Relaxed surfaces of SrInHg2 (Fm-3m)

Miller indices refer to the conventional cell with roughly a = 7.5 Å. A slab's termination, or an adsorbate's site, needn't be the most stable one. Unless it was free, the lattice is the bulk crystal's, which may come from another functional.

A (110) slab with O added as an adsorbate (6 Hg, 3 In, 1 O and 3 Sr atoms), relaxed in RPBE with the first 8 atoms held:
13
Lattice="5.5106 0 0 0 7.7932 0 0 0 20.9106" pbc="T T F"
Hg 2.755 2.104 6.116
Hg 2.755 5.689 6.116
Sr 0 0 6.393
In 0 3.897 6.644
In 2.755 0 9.205
Hg 0 1.874 9.205
Sr 2.755 3.897 9.205
Hg 0 5.92 9.205
Hg 2.837 2.023 11.824
In 5.486 3.897 11.769
Hg 2.837 5.77 11.824
Sr 0.137 0 12.611
O 2.395 0 13.019

A (110) slab with O added as an adsorbate (6 Hg, 3 In, 1 O and 3 Sr atoms), relaxed in RPBE with the first 8 atoms held:
13
Lattice="5.5106 0 0 0 7.7932 0 0 0 20.9106" pbc="T T F"
Hg 2.755 2.104 6.116
Hg 2.755 5.689 6.116
Sr 0 0 6.393
In 0 3.897 6.644
In 2.755 0 9.205
Hg 0 1.874 9.205
Sr 2.755 3.897 9.205
Hg 0 5.92 9.205
O 2.755 0 11.346
In 0 3.897 11.767
Sr 0 0 11.901
Hg 2.755 2.334 12.81
Hg 2.755 5.459 12.81

A (110) slab with O added as an adsorbate (6 Hg, 3 In, 1 O and 3 Sr atoms), relaxed in RPBE with the first 8 atoms held:
13
Lattice="5.5106 0 0 0 7.7932 0 0 0 20.9106" pbc="T T F"
Hg 2.755 2.104 6.116
Hg 2.755 5.689 6.116
Sr 0 0 6.393
In 0 3.897 6.644
In 2.755 0 9.205
Hg 0 1.874 9.205
Sr 2.755 3.897 9.205
Hg 0 5.92 9.205
In 0 3.903 11.748
Hg 2.755 2.017 11.794
Hg 2.755 5.754 11.82
Sr 0 7.79 12.64
O 2.755 7.79 13.018

A (110) slab (6 Hg, 3 In and 3 Sr atoms), relaxed in RPBE with the first 8 atoms held:
12
Lattice="5.5106 0 0 0 7.7932 0 0 0 20.9106" pbc="T T F"
Hg 2.755 2.104 6.116
Hg 2.755 5.689 6.116
Sr 0 0 6.393
In 0 3.897 6.644
In 2.755 0 9.205
Hg 0 1.874 9.205
Sr 2.755 3.897 9.205
Hg 0 5.92 9.205
In 5.498 3.897 11.757
Sr 5.492 0 11.985
Hg 2.735 2.107 12.227
Hg 2.735 5.686 12.227

A (110) slab with CO added as an adsorbate (1 C, 6 Hg, 3 In, 1 O and 3 Sr atoms), relaxed in RPBE with the first 8 atoms held:
14
Lattice="5.5106 0 0 0 7.7932 0 0 0 20.9106" pbc="T T F"
Hg 2.755 2.104 6.116
Hg 2.755 5.689 6.116
Sr 0 0 6.393
In 0 3.897 6.644
In 2.755 0 9.205
Hg 0 1.874 9.205
Sr 2.755 3.897 9.205
Hg 0 5.92 9.205
In 0.002 3.916 11.73
Sr 0 0.047 12.053
Hg 2.753 5.701 12.161
Hg 2.752 2.15 12.284
C 0.001 1.161 14.64
O 0.002 1.644 15.681
